Relaxed surfaces of Mn3Be3C (Fd-3m)

Miller indices refer to the conventional cell with roughly a = 10.2 Å. A slab's termination, or an adsorbate's site, needn't be the most stable one. Unless it was free, the lattice is the bulk crystal's, which may come from another functional.

A (111) slab (24 Be, 8 C and 24 Mn atoms, net moment 43.5 μB), relaxed in r2SCAN with the first 21 atoms held:
56
Lattice="7.1735 0 0 -3.5867 6.2298 0 0 0 24.7596" pbc="T T F"
Be 0 0 10.53
Be 3.587 0 10.53
Be -1.793 3.115 10.53
C 1.793 3.115 10.53
Be 5.38 1.033 11.194
Mn 0.36 2.285 11.552
Mn 3.227 2.285 11.552
Mn 1.793 4.786 11.557
Be 1.793 0.288 11.723
Be -0.641 4.534 11.736
Be 4.228 4.534 11.736
Mn 3.947 0.214 13.024
Mn 6.813 0.214 13.024
Mn 5.38 2.691 13.046
C 0 2.091 13.472
C 3.587 2.091 13.472
Be -1.793 5.206 13.472
C 1.793 5.206 13.472
Mn 1.793 1.492 13.899
Mn 0.36 3.969 13.92
Mn 3.227 3.969 13.92
Mn 0.354 2.274 7.21
Mn 3.232 2.274 7.21
Mn 1.793 4.746 7.175
C 1.793 0.959 7.492
Be 5.38 1.062 7.534
C -0.061 4.172 7.453
C 3.648 4.172 7.453
Mn -1.793 3.573 8.036
Mn -3.208 5.994 8.058
Mn -0.379 5.994 8.058
Be -0.654 1.699 9.324
Be 4.241 1.699 9.324
Be 1.793 5.942 9.31
Mn 1.793 1.46 9.441
Mn 0.35 3.947 9.504
Mn 3.237 3.947 9.504
Be -1.793 5.195 9.865
Be -1.793 3.878 15.181
Be -2.951 5.874 15.183
Be -0.636 5.874 15.183
Mn -0.397 1.879 15.39
Mn 3.984 1.879 15.39
Mn 1.793 5.667 15.404
Be 1.793 3.138 15.707
Be 1.793 1.052 16.35
Be -0.006 4.175 16.372
Be 3.593 4.175 16.372
C 5.38 1.076 16.582
Be -1.793 5.216 16.915
Mn 3.858 0.175 17.481
Mn 6.902 0.175 17.481
Be 0.71 2.482 17.482
Be 2.876 2.482 17.482
Mn 5.38 2.858 17.506
Be 1.793 4.393 17.5

A (110) slab (36 Be, 12 C and 36 Mn atoms, net moment 62 μB), relaxed in r2SCAN with the first 28 atoms held:
84
Lattice="7.1885 0 0 -0.0458 10.1771 0 0 0 23.9283" pbc="T T F"
Mn 5.404 1.743 10.748
Be 0.661 2.043 10.75
Be 2.955 2.057 10.745
Mn 1.799 4.288 10.747
C -0.007 5.056 10.742
C 3.587 5.056 10.742
Mn 5.375 5.825 10.737
Be 4.219 8.055 10.739
Be 6.513 8.07 10.734
Mn 1.77 8.369 10.736
Be -0.03 10.145 10.742
Be 3.564 10.145 10.742
Be 1.805 0.432 11.884
Be 5.369 9.685 11.894
Mn 3.952 3.778 12.183
Mn 6.834 3.77 12.184
Mn 0.368 6.322 12.162
Mn 3.23 6.314 12.183
Be 1.805 2.504 12.539
C 5.4 2.504 12.539
C 1.782 7.592 12.539
Be 5.377 7.592 12.539
Mn 3.965 1.238 12.894
Mn 6.848 1.23 12.895
Mn 0.335 8.87 12.895
Mn 3.197 8.863 12.917
Be 1.805 4.576 13.194
Be 5.385 5.5 13.185
Mn 5.393 3.348 7.054
Mn 1.805 6.817 7.061
C 7.163 0.024 7.174
Mn 1.799 0.712 7.19
Be 0.709 3.001 7.248
Be 2.889 3.011 7.238
Be 3.601 5.088 7.241
Be 4.264 7.145 7.244
Be 6.489 7.151 7.246
Mn 5.351 9.449 7.199
C 3.505 10.11 7.197
Be 0.034 5.098 7.317
Be 1.812 4.589 8.347
Be 5.396 5.549 8.347
Mn 0.334 8.907 8.536
Mn 4 1.228 8.562
Mn 6.819 1.248 8.564
Mn 3.205 8.906 8.606
C 5.401 2.521 8.942
C 1.772 7.651 8.918
Be 1.81 2.513 8.981
Be 5.377 7.647 8.96
Mn 3.957 3.806 9.274
Mn 6.803 3.811 9.292
Mn 3.215 6.345 9.3
Mn 0.373 6.355 9.311
Be 1.803 0.418 9.604
Be 5.366 9.702 9.607
Mn 1.814 0.667 14.313
Be 0.652 2.946 14.341
Be 2.937 2.951 14.335
Mn 5.398 3.239 14.344
Be -0.012 5.043 14.335
Be 3.587 5.039 14.334
Be 4.255 7.138 14.328
Be 6.501 7.144 14.333
C -0.038 10.141 14.33
C 3.589 10.143 14.317
Mn 1.814 6.828 14.381
Mn 5.372 9.374 14.362
Be 1.772 4.55 15.511
Be 5.381 5.54 15.494
Mn 4.006 1.259 15.73
Mn 3.15 8.849 15.741
Mn 6.8 1.241 15.765
Mn 0.399 8.865 15.822
Be 1.787 2.438 16.112
Be 5.363 7.69 16.103
C 5.383 2.462 16.311
C 1.799 7.573 16.265
Mn 6.862 3.733 16.544
Mn 3.896 3.779 16.483
Mn 3.309 6.305 16.537
Mn 0.256 6.357 16.538
Be 1.925 0.434 16.64
Be 5.272 9.717 16.639

A (311) slab (48 Be, 16 C and 48 Mn atoms, net moment 82.9 μB), relaxed in r2SCAN with the first 47 atoms held:
112
Lattice="7.1735 0 0 -3.5867 11.9601 0 0 0 27.4366" pbc="T T F"
Be -1.793 7.762 11.172
Mn -0.36 4.044 11.337
Mn 3.947 4.044 11.337
Be 1.793 7.374 12
Mn -1.793 10.117 11.968
Mn 0.36 11.659 12.101
Mn 3.227 11.659 12.101
Be 0.641 1.996 12.283
Be 2.945 1.996 12.283
Mn 5.38 1.865 12.563
Be 1.793 3.824 12.635
C 5.38 3.824 12.635
C 0 9.805 12.635
C 3.587 9.805 12.635
Mn 5.38 5.784 12.706
Be 0.641 5.653 12.986
Be 2.945 5.653 12.986
Mn -0.36 7.95 13.168
Mn 3.947 7.95 13.168
Be 1.793 0.275 13.27
Mn 1.793 9.492 13.301
Mn -0.36 3.605 13.932
Mn 3.947 3.605 13.932
Be 1.793 11.847 14.097
Be 0 1.113 14.167
Be 3.587 1.113 14.167
Be 1.793 2.338 14.237
C -1.793 7.093 14.167
Be 1.793 7.093 14.167
Mn -0.36 10.581 14.402
Mn 3.947 10.581 14.402
Mn 1.793 4.693 15.033
Be 5.38 1.95 15.064
Mn -0.36 6.236 15.166
Mn 3.947 6.236 15.166
Be 0.641 8.532 15.348
Be 2.945 8.532 15.348
Mn -1.793 8.401 15.628
C 0 4.381 15.699
C 3.587 4.381 15.699
C -1.793 10.361 15.699
Be 1.793 10.361 15.699
Mn 1.793 0.36 15.771
Be 4.228 0.229 16.051
Be 6.532 0.229 16.051
Mn 0.36 2.526 16.233
Mn 3.227 2.526 16.233
Be 1.793 11.147 7.263
Mn 0.397 2.402 7.744
Mn 3.19 2.402 7.744
Be -1.793 10.812 8.039
Be 3.625 0.02 8.117
Be 7.135 0.02 8.117
Be 5.38 1.229 8.134
Mn 0.301 9.539 8.21
Mn 3.285 9.539 8.21
Be 1.793 0.855 8.957
Mn 5.38 3.521 9.019
Mn 0.379 5.221 9.016
Mn 3.208 5.221 9.016
Be -0.678 7.46 9.256
Be 4.265 7.46 9.256
Mn 1.793 7.243 9.446
C 0.037 3.296 9.509
C 3.55 3.296 9.509
C 1.793 9.221 9.477
Be -1.793 9.256 9.585
Mn 1.793 11.192 9.671
Be -2.943 11.092 9.947
Be -0.644 11.092 9.947
Mn -0.341 1.424 10.119
Mn 3.928 1.424 10.119
Mn 1.793 2.991 10.196
Be 5.38 5.728 10.163
Mn 0.387 9.037 10.864
Mn 3.2 9.037 10.864
Be 1.793 0.576 11.114
C 5.38 0.576 11.111
Be 1.793 5.31 11.056
Be -0.011 6.544 11.121
Be 3.597 6.544 11.121
Mn 5.38 4.093 16.311
Be 1.793 6.806 16.328
Mn -0.347 10.148 16.998
Mn 3.933 10.148 16.998
Be -1.793 6.409 17.089
Be 0.013 7.636 17.223
Be 3.574 7.636 17.223
C 1.793 1.628 17.26
Be 5.38 1.646 17.264
Be 1.793 8.871 17.283
Mn 0.316 5.149 17.497
Mn 3.271 5.149 17.497
Be -1.793 8.555 18.044
Mn 1.793 11.147 18.102
Mn 0.311 0.792 18.217
Mn 3.275 0.792 18.217
Be -0.673 3.148 18.286
Be 4.26 3.148 18.286
Mn 1.793 3.188 18.55
Be 5.38 4.931 18.563
C 1.793 5.103 18.68
Mn 1.793 6.936 18.743
C 0.055 10.949 18.887
C 3.532 10.949 18.887
Be -0.688 6.784 19.044
Be 4.275 6.784 19.044
Mn 0.333 9.041 19.256
Mn 3.254 9.041 19.256
Mn -1.793 10.642 19.405
C 1.793 8.289 20.009
Be -1.793 8.358 20.094

A (331) slab (60 Be, 20 C and 60 Mn atoms, net moment 104.7 μB), relaxed in r2SCAN with the first 56 atoms held:
140
Lattice="7.1885 0 0 3.5335 15.6673 0 0 0 25.9615" pbc="T T F"
Mn 1.796 1.556 10.938
Be 5.369 6.475 10.956
C 3.602 0.809 11.118
C 7.196 0.809 11.118
Be 5.369 8.643 11.118
C 8.963 8.643 11.118
Be 8.948 11.707 11.059
Be 1.79 5.578 11.177
Mn 5.409 0.062 11.299
Be 5.369 10.81 11.281
Mn 3.223 7.484 11.757
Mn 7.529 7.491 11.754
Be 7.804 13.545 11.817
Be 10.098 13.558 11.809
Mn 5.358 13.253 11.884
Mn 3.977 2.367 12.21
Mn 6.839 2.364 12.232
Be 1.797 3.69 12.286
C 5.392 3.69 12.286
Mn 3.945 5.015 12.339
Be 3.564 11.523 12.286
Be 7.158 11.523 12.286
Mn 6.806 5.013 12.362
Mn 8.959 9.794 12.687
Be 4.219 9.489 12.762
Be 6.513 9.502 12.754
Mn 3.906 15.562 12.815
Mn 6.788 15.555 12.817
Mn 5.375 7.318 13.272
Be 8.948 12.237 13.291
Be 1.805 1.801 13.394
C 3.587 6.571 13.453
C 7.181 6.571 13.453
Be 5.369 11.34 13.512
C 5.354 14.404 13.453
Be 8.948 14.404 13.453
Be 5.415 0.904 13.615
Mn 1.799 5.823 13.634
Be 2.955 3.652 14.144
Mn 6.802 13.246 14.092
Mn 3.919 13.253 14.089
Mn 5.404 3.347 14.219
Be 7.85 3.639 14.152
Mn 7.556 8.128 14.544
Be 3.61 1.618 14.62
Be 7.204 1.618 14.62
Mn 3.23 8.126 14.567
Be 5.377 9.451 14.62
C 8.971 9.451 14.62
Mn 3.197 10.775 14.696
Mn 7.524 10.777 14.674
Mn 5.35 15.555 15.022
Mn 3.952 5.657 15.149
Be 7.798 15.251 15.097
Be 10.092 15.263 15.089
Mn 6.834 5.65 15.152
Mn 5.295 1.544 7.113
Be 2.864 1.843 7.271
C 1.793 7.857 7.41
Mn 7.49 6.582 7.498
Mn 3.284 6.518 7.562
Be 5.421 7.993 7.619
Mn 3.206 9.172 7.708
Be 0.09 0.005 7.778
Mn 7.566 9.17 7.77
Be 7.134 15.615 7.774
Mn 5.361 13.902 7.944
Mn 3.834 3.994 8.051
Mn 6.921 4.03 8.096
Be 7.856 13.597 8.192
Be 10.036 13.653 8.178
C 5.394 2.882 8.627
C 7.101 10.878 8.585
Be 5.393 5.974 8.659
C 3.612 10.821 8.653
Mn 8.965 11.475 8.685
Be 1.835 0.657 8.755
Be 1.8 2.801 8.835
Be 1.799 5.039 8.935
Be 8.968 15.445 8.863
Mn 5.372 10.063 8.983
Mn 3.978 1.709 9.443
Mn 6.813 1.717 9.368
Be 4.242 7.817 9.45
Mn 1.792 7.506 9.53
Be 6.503 7.79 9.469
Be 3.594 5.752 9.929
Be 7.171 5.753 9.943
Mn 3.931 12.234 9.913
Mn 6.794 12.252 9.875
C 5.354 13.542 9.959
Be 8.957 13.588 9.989
Mn 3.927 14.894 10
Mn 6.789 14.867 10.042
Mn 5.354 3.987 10.314
Be 2.923 3.725 10.441
Be 7.853 3.708 10.414
Mn 3.2 9.824 10.483
Mn 7.53 9.823 10.453
Be 1.805 2.323 15.615
Mn 8.958 13.055 15.636
Be 5.362 7.577 15.716
Be 5.413 1.451 15.821
Be 1.795 4.467 15.764
C 5.401 4.496 15.822
C 3.576 12.332 15.781
C 7.155 12.343 15.804
Be 1.796 6.656 15.914
Mn 5.363 11.599 16.002
Mn 3.964 3.329 16.39
Mn 6.825 3.344 16.47
Be 4.218 9.42 16.453
Be 6.508 9.422 16.458
Mn 8.984 9.115 16.57
Be 3.572 7.365 16.929
Be 7.17 7.375 16.908
Mn 3.995 13.908 16.852
Mn 6.751 13.933 16.883
Be 9.022 15.258 16.935
Mn 0.425 0.903 16.974
Mn 3.193 0.915 17.004
C 5.353 15.247 17.077
Be 2.858 5.362 17.361
Be 7.881 5.354 17.368
Mn 5.391 5.733 17.418
Mn 3.122 11.392 17.493
Mn 7.584 11.4 17.548
Be 5.369 8.176 17.841
Mn 1.786 3.146 17.915
Be 8.986 13.409 17.959
C 7.228 2.369 18.081
C 3.591 2.524 18.065
Be 1.753 7.124 18.066
Be 5.359 10.322 18.095
Be 5.326 12.443 18.143
Mn 5.356 1.793 18.212
C 8.974 10.208 18.286
Be 7.73 15.169 18.497
Mn 7.447 9.017 18.742
Mn 3.293 8.992 18.776
